Relaxed surfaces of W3Si4 (I4/mmm)

Miller indices refer to the conventional cell with roughly a = 3.2 Å, c = 19.2 Å. A slab's termination, or an adsorbate's site, needn't be the most stable one. Unless it was free, the lattice is the bulk crystal's, which may come from another functional.

A (107) slab (20 Si and 15 W atoms), relaxed in r2SCAN:
35
Lattice="3.183 0 0 -1.5915 14.638 0 0 0 23.2657" pbc="T T F"
Si 0 0.555 7.465
Si 0 4.528 7.52
Si 1.591 6.836 7.483
W 0 8.823 7.492
W 1.591 2.597 7.617
Si 0 12.997 7.588
W 1.591 10.93 7.72
W 0 6.265 9.411
W 1.591 0.112 9.536
Si 0 2.197 9.517
Si 1.591 4.24 9.527
Si 1.591 12.704 9.579
W 1.591 8.568 9.683
Si 0 10.614 9.66
W 0 3.85 11.538
Si 1.591 1.832 11.58
W 0 12.319 11.633
Si 1.591 14.384 11.557
W 1.591 6.15 11.727
Si 0 8.168 11.686
Si 1.591 10.255 11.709
W 0 1.432 13.582
Si 0 14.024 13.605
Si 0 5.76 13.739
Si 1.591 7.803 13.748
W 0 9.888 13.73
Si 1.591 11.934 13.686
W 1.591 3.735 13.854
W 1.591 13.708 15.545
W 0 7.403 15.648
Si 1.591 5.472 15.746
Si 0 11.641 15.678
W 1.591 1.177 15.774
Si 0 3.164 15.783
Si 1.591 9.445 15.801

A (1 0 11) slab (28 Si and 21 W atoms), relaxed in r2SCAN:
49
Lattice="3.183 0 0 -1.5915 19.9156 0 0 0 25.2247" pbc="T T F"
Si 0 1.451 7.518
Si 0 12.445 7.742
W 1.591 3.337 7.825
W 1.591 14.351 8.199
W 0 5.355 8.501
Si 0 16.28 8.5
Si 1.591 7.418 8.765
Si 1.591 18.434 8.889
Si 0 9.516 9.106
W 1.591 0.486 9.238
W 1.591 11.563 9.589
W 0 2.66 9.952
Si 0 13.579 10.006
Si 1.591 4.669 10.331
Si 1.591 15.595 10.408
Si 0 6.714 10.677
W 0 17.598 10.709
W 1.591 8.735 11.054
Si 0 10.752 11.44
W 1.591 19.797 11.441
Si 1.591 1.859 11.829
Si 1.591 12.769 11.914
Si 0 3.9 12.264
W 0 14.773 12.286
W 1.591 5.926 12.612
W 1.591 16.995 12.939
Si 0 7.952 12.961
Si 0 18.999 13.31
Si 1.591 9.993 13.395
Si 0 1.1 13.785
W 0 11.971 13.783
W 1.591 3.118 14.171
Si 0 5.138 14.548
W 1.591 14.17 14.516
Si 0 16.173 14.816
Si 1.591 7.183 14.894
Si 1.591 18.189 15.219
W 0 9.192 15.273
W 1.591 0.289 15.636
W 1.591 11.367 15.987
Si 0 2.337 16.119
Si 0 13.334 16.335
Si 1.591 4.435 16.46
W 0 6.497 16.724
Si 1.591 15.488 16.725
W 0 17.417 17.026
W 1.591 8.515 17.4
Si 1.591 19.323 17.483
Si 0 10.401 17.707

A (114) slab (24 Si and 18 W atoms), relaxed in r2SCAN:
42
Lattice="4.5014 0 0 2.2507 10.5083 0 0 0 26.6902" pbc="T T F"
Si 4.501 3.081 7.115
Si 2.251 8.875 7.48
W 2.251 3.681 8.095
W 4.501 9.522 8.335
W 4.501 4.968 8.79
Si 4.501 0.237 8.866
Si 2.251 6.154 9.043
Si 2.251 1.406 9.283
Si 4.501 7.398 9.627
W 4.501 2.575 9.949
W 2.251 8.578 10.288
W 2.251 4.059 10.71
Si 4.501 9.756 10.822
Si 4.501 5.243 11.261
Si 4.501 0.457 11.418
Si 2.251 6.443 11.742
W 2.251 1.598 11.952
W 4.501 7.617 12.333
W 4.501 3.112 12.691
Si 2.251 8.8 12.851
Si 2.251 4.248 13.253
Si 4.501 10.02 13.437
Si 4.501 5.468 13.84
W 4.501 0.647 13.999
W 2.251 6.651 14.357
W 2.251 2.161 14.738
Si 4.501 7.825 14.949
Si 4.501 3.303 15.272
Si 2.251 9.025 15.429
Si 2.251 4.512 15.868
W 4.501 10.209 15.98
W 4.501 5.69 16.402
W 4.501 1.184 16.741
Si 2.251 6.87 17.063
Si 2.251 2.354 17.407
Si 4.501 8.114 17.647
Si 4.501 3.522 17.824
W 2.251 9.3 17.9
W 2.251 4.746 18.355
W 2.251 0.078 18.595
Si 4.501 5.393 19.21
Si 4.501 0.679 19.575

A (323) slab (48 Si and 36 W atoms), relaxed in r2SCAN:
84
Lattice="10.7467 0 0 5.185 10.2382 0 0 0 25.0947" pbc="T T F"
Si 9.101 3.063 7.322
Si 6.093 9.495 7.543
W 11.231 1.767 7.834
W 8.666 5.516 7.844
Si 2.981 0.539 8.03
Si 11.06 4.357 8.003
W 8.226 8.13 7.989
Si 10.721 6.946 8.165
Si 2.58 3.14 8.349
W 10.459 9.483 8.642
W 13.089 5.714 8.714
Si 12.866 8.299 8.838
Si 7.383 0.734 8.943
W 4.961 1.927 8.894
Si 4.772 4.484 8.929
Si 4.426 7.138 9.162
W 7.273 3.307 9.377
W 14.983 9.726 9.458
Si 9.55 2.057 9.623
W 6.809 5.992 9.634
Si 6.533 8.514 9.796
Si 9.397 4.652 10.013
Si 1.168 0.894 10.077
W 9.186 7.229 10.321
W 11.705 3.474 10.399
W 8.638 9.947 10.507
Si 11.5 6.064 10.612
Si 3.272 2.301 10.723
Si 11.269 8.65 10.883
Si 3.051 4.889 10.965
W 5.867 0.983 11.161
W 13.579 7.474 11.252
W 5.335 3.73 11.378
Si 13.365 10.069 11.446
Si 5.162 6.3 11.563
Si 7.94 2.418 11.705
Si 4.909 8.901 11.791
W 7.752 4.985 12.009
W 10.27 1.236 12.082
W 7.209 7.737 12.205
Si 10.063 3.809 12.362
Si 1.849 0.045 12.459
Si 9.84 6.404 12.635
Si 1.626 2.641 12.733
W 9.665 8.95 12.89
W 12.166 5.214 13.012
W 3.937 1.465 13.086
Si 11.966 7.787 13.304
Si 3.75 4.032 13.389
Si 6.527 0.15 13.531
Si 3.509 6.618 13.648
W 6.354 2.719 13.717
W 14.042 9.214 13.842
W 5.822 5.466 13.933
Si 8.639 1.561 14.13
Si 5.606 8.037 14.212
Si 8.417 4.148 14.371
Si 10.936 0.385 14.483
W 8.236 6.74 14.588
W 10.731 2.975 14.696
W 7.688 9.458 14.774
Si 10.521 5.556 15.018
Si 2.292 1.798 15.082
Si 10.341 8.173 15.299
W 4.88 0.457 15.461
Si 12.886 4.393 15.472
W 12.638 6.962 15.637
W 4.416 3.142 15.718
Si 12.449 9.549 15.932
Si 6.918 1.965 16.165
W 6.728 4.523 16.201
Si 4.306 5.715 16.152
Si 14.755 8.389 16.257
W 9.347 0.735 16.381
W 6.416 7.205 16.453
Si 9.109 3.309 16.745
Si 6.154 9.742 16.93
Si 11.376 2.092 17.092
Si 8.708 5.91 17.065
W 8.648 8.557 17.106
W 3.023 0.933 17.251
W 11.205 4.682 17.261
Si 10.781 7.192 17.552
Si 2.588 3.387 17.772

A (109) slab (24 Si and 18 W atoms), relaxed in r2SCAN with the first 16 atoms held:
42
Lattice="3.183 0 0 -1.5915 17.1849 0 0 0 25.036" pbc="T T F"
Si 0 14.325 10.631
Si 1.591 16.404 10.887
W 1.591 1.267 11.096
Si 0 3.315 11.305
Si 1.591 5.395 11.562
W 0 7.398 11.704
W 1.591 9.668 12.247
Si 0 11.672 12.39
Si 1.591 13.751 12.646
W 0 15.799 12.855
Si 0 0.662 13.064
Si 1.591 2.742 13.32
W 0 4.745 13.463
W 1.591 7.015 14.006
Si 0 9.019 14.149
Si 1.591 11.098 14.405
Si 0 4.665 7.439
W 1.591 6.614 7.697
Si 0 8.569 7.83
Si 1.591 10.834 8.058
W 0 12.81 8.311
W 1.591 14.887 8.778
Si 0 16.958 8.917
Si 0 1.877 9.089
W 1.591 3.949 9.356
Si 0 5.994 9.569
Si 1.591 8.041 9.784
W 0 10.046 9.935
W 1.591 12.298 10.448
W 0 13.149 14.63
Si 1.591 15.18 14.843
Si 1.591 0.068 15.033
W 0 2.104 15.241
W 1.591 4.345 15.738
Si 0 6.346 15.882
Si 1.591 8.53 16.099
W 0 10.466 16.248
Si 1.591 12.47 16.647
Si 0 14.649 16.786
W 1.591 16.72 16.909
W 1.591 1.612 17.42
Si 0 3.526 17.546

A (1 0 15) slab (36 Si and 27 W atoms), relaxed in r2SCAN with the first 29 atoms held:
63
Lattice="3.183 0 0 -1.5915 25.6913 0 0 0 28.179" pbc="T T F"
Si 1.591 3.017 11.651
W 1.591 10.016 12.023
Si 1.591 16.888 12.076
Si 1.591 23.768 12.149
W 0 4.949 12.202
Si 0 11.948 12.574
W 0 18.849 12.701
Si 1.591 0.059 12.827
W 1.591 7.058 13.2
Si 1.591 13.93 13.252
Si 1.591 20.811 13.326
W 0 1.991 13.378
Si 0 8.99 13.75
W 0 15.892 13.877
Si 0 22.793 14.004
W 1.591 4.101 14.376
Si 1.591 10.973 14.428
Si 1.591 17.853 14.502
W 1.591 24.725 14.555
Si 0 6.033 14.927
W 0 12.934 15.053
Si 0 19.835 15.18
W 1.591 1.143 15.552
Si 1.591 8.015 15.605
Si 1.591 14.895 15.678
W 1.591 21.767 15.731
Si 0 3.075 16.103
W 0 9.977 16.23
Si 0 16.878 16.356
Si 0 3.193 7.464
W 1.591 5.044 8.125
Si 0 0.129 8.622
Si 0 6.92 8.668
W 1.591 2.073 9.184
Si 1.591 9.072 9.36
Si 0 4.041 9.823
Si 1.591 22.847 9.795
W 0 10.948 10.012
W 0 24.791 10.379
Si 1.591 5.987 10.465
W 1.591 12.884 10.879
Si 0 1.051 10.973
W 0 7.919 11.031
Si 1.591 19.876 10.97
Si 0 14.884 11.438
W 0 21.819 11.555
Si 1.591 5.152 16.736
W 0 23.872 16.722
Si 1.591 11.918 16.866
W 1.591 18.815 16.942
Si 0 0.072 17.131
W 0 7.019 17.278
Si 0 13.906 17.484
W 0 20.908 17.894
Si 1.591 8.897 18.075
W 1.591 15.864 18.114
Si 1.591 22.791 18.332
Si 0 10.994 18.651
W 0 17.95 19.091
W 1.591 12.995 19.205
Si 1.591 19.845 19.542
W 0 14.915 20.133
Si 1.591 16.747 20.692

A (1 0 13) slab (32 Si and 24 W atoms), relaxed in r2SCAN with the first 24 atoms held:
56
Lattice="3.183 0 0 -1.5915 22.7641 0 0 0 27.4422" pbc="T T F"
Si 1.591 3.627 11.646
W 1.591 10.636 11.656
W 0 19.493 11.876
W 0 5.585 12.096
Si 0 12.594 12.106
Si 1.591 21.484 12.399
Si 1.591 14.609 12.681
Si 1.591 0.735 12.973
W 1.591 7.744 12.983
W 0 16.6 13.204
W 0 2.692 13.424
Si 0 9.701 13.434
Si 1.591 18.591 13.726
Si 1.591 11.716 14.008
W 1.591 4.851 14.311
Si 0 20.606 14.301
W 0 13.707 14.531
Si 0 6.808 14.761
W 1.591 22.564 14.751
Si 1.591 15.698 15.054
Si 1.591 8.823 15.336
W 1.591 1.958 15.639
Si 0 17.713 15.629
W 0 10.814 15.859
Si 0 3.584 7.454
W 1.591 5.467 8.02
Si 0 7.368 8.465
Si 0 0.589 8.768
Si 1.591 9.553 9.045
W 1.591 2.554 9.231
W 0 11.46 9.599
Si 0 4.555 9.767
Si 1.591 20.439 10.103
Si 1.591 6.532 10.308
W 1.591 13.436 10.364
W 0 22.412 10.577
W 0 8.49 10.774
Si 0 15.462 10.817
Si 0 1.631 11.069
Si 1.591 17.487 11.311
Si 0 3.914 16.059
W 1.591 19.678 16.114
Si 1.591 12.786 16.394
Si 1.591 6.021 16.614
Si 0 14.801 16.907
W 0 21.817 16.963
W 0 7.912 17.058
Si 0 0.962 17.269
W 1.591 16.788 17.436
Si 1.591 9.831 17.757
Si 0 11.955 18.224
W 0 18.918 18.301
W 1.591 13.981 18.674
Si 1.591 20.83 18.664
W 0 15.946 19.502
Si 1.591 17.806 19.964

A (106) slab (40 Si and 30 W atoms), relaxed in r2SCAN with the first 26 atoms held:
70
Lattice="3.183 0 0 0 26.9328 0 0 0 25.8059" pbc="T T F"
W 1.591 17.265 10.901
W 0 19.597 10.989
Si 0 15.272 11.154
Si 1.591 13.183 11.31
W 0 11.134 11.506
Si 1.591 9.085 11.703
Si 0 6.995 11.859
W 0 2.67 12.023
W 1.591 5.002 12.112
Si 1.591 0.677 12.276
Si 0 25.521 12.432
W 1.591 23.472 12.629
Si 0 21.423 12.825
Si 1.591 19.333 12.981
W 1.591 15.008 13.146
W 0 17.34 13.234
Si 0 13.015 13.399
Si 1.591 10.926 13.554
W 0 8.877 13.751
Si 1.591 6.828 13.947
Si 0 4.738 14.103
W 0 0.413 14.268
W 1.591 2.745 14.356
Si 1.591 25.353 14.521
Si 0 23.264 14.677
W 1.591 21.215 14.873
Si 0 11.539 7.453
W 0 7.349 7.655
W 1.591 9.485 7.689
Si 1.591 5.352 7.796
Si 0 3.059 8.009
W 1.591 1.135 8.232
Si 0 26.022 8.262
Si 1.591 23.842 8.556
W 1.591 19.672 8.773
W 0 21.791 8.829
Si 0 17.695 8.936
Si 1.591 15.363 9.142
W 0 13.404 9.312
Si 1.591 11.412 9.404
Si 0 9.318 9.639
W 0 4.934 9.776
W 1.591 7.258 9.833
Si 1.591 2.913 10.022
Si 0 0.875 10.166
W 1.591 25.735 10.354
Si 0 23.708 10.558
Si 1.591 21.635 10.784
Si 0 19.146 15.081
Si 1.591 17.1 15.244
W 1.591 12.763 15.419
W 0 15.084 15.491
Si 0 10.72 15.608
Si 1.591 8.634 15.832
W 0 6.606 16.022
Si 1.591 4.509 16.214
Si 0 2.419 16.387
W 1.591 0.409 16.539
W 0 25.167 16.455
Si 1.591 23.126 16.687
W 1.591 18.891 17.015
Si 0 20.944 16.971
Si 0 16.966 17.259
Si 1.591 14.668 17.463
W 1.591 10.554 17.558
W 0 12.682 17.626
Si 0 8.496 17.828
W 0 4.257 18.145
Si 1.591 6.287 18.111
Si 1.591 2.291 18.339

A (105) slab (20 Si and 15 W atoms), relaxed in r2SCAN with the first 13 atoms held:
35
Lattice="3.183 0 0 -1.5915 12.3888 0 0 0 26.5933" pbc="T T F"
W 1.591 10.549 11.349
W 0 8.218 11.472
Si 1.591 6.256 11.905
Si 0 4.19 12.249
W 1.591 2.167 12.63
Si 0 0.144 13.011
Si 0 10.466 13.356
W 1.591 8.504 13.788
W 0 6.174 13.912
Si 1.591 4.212 14.344
Si 0 2.145 14.689
W 1.591 0.122 15.07
Si 1.591 10.488 15.451
Si 0 8.303 7.468
W 1.591 6.359 7.84
Si 0 4.331 8.061
Si 1.591 2.147 8.536
W 0 0.13 8.975
W 0 10.347 9.089
Si 1.591 8.354 9.418
Si 0 6.284 9.787
W 1.591 4.215 10.165
Si 0 2.195 10.535
Si 1.591 0.151 10.933
Si 0 8.438 15.796
W 1.591 6.469 16.244
W 0 4.144 16.39
Si 1.591 2.104 16.762
Si 0 0.039 17.186
W 0 10.457 17.466
Si 1.591 8.521 17.815
Si 0 6.218 18.25
W 1.591 4.245 18.568
W 0 2.119 18.722
Si 1.591 0.094 19.139
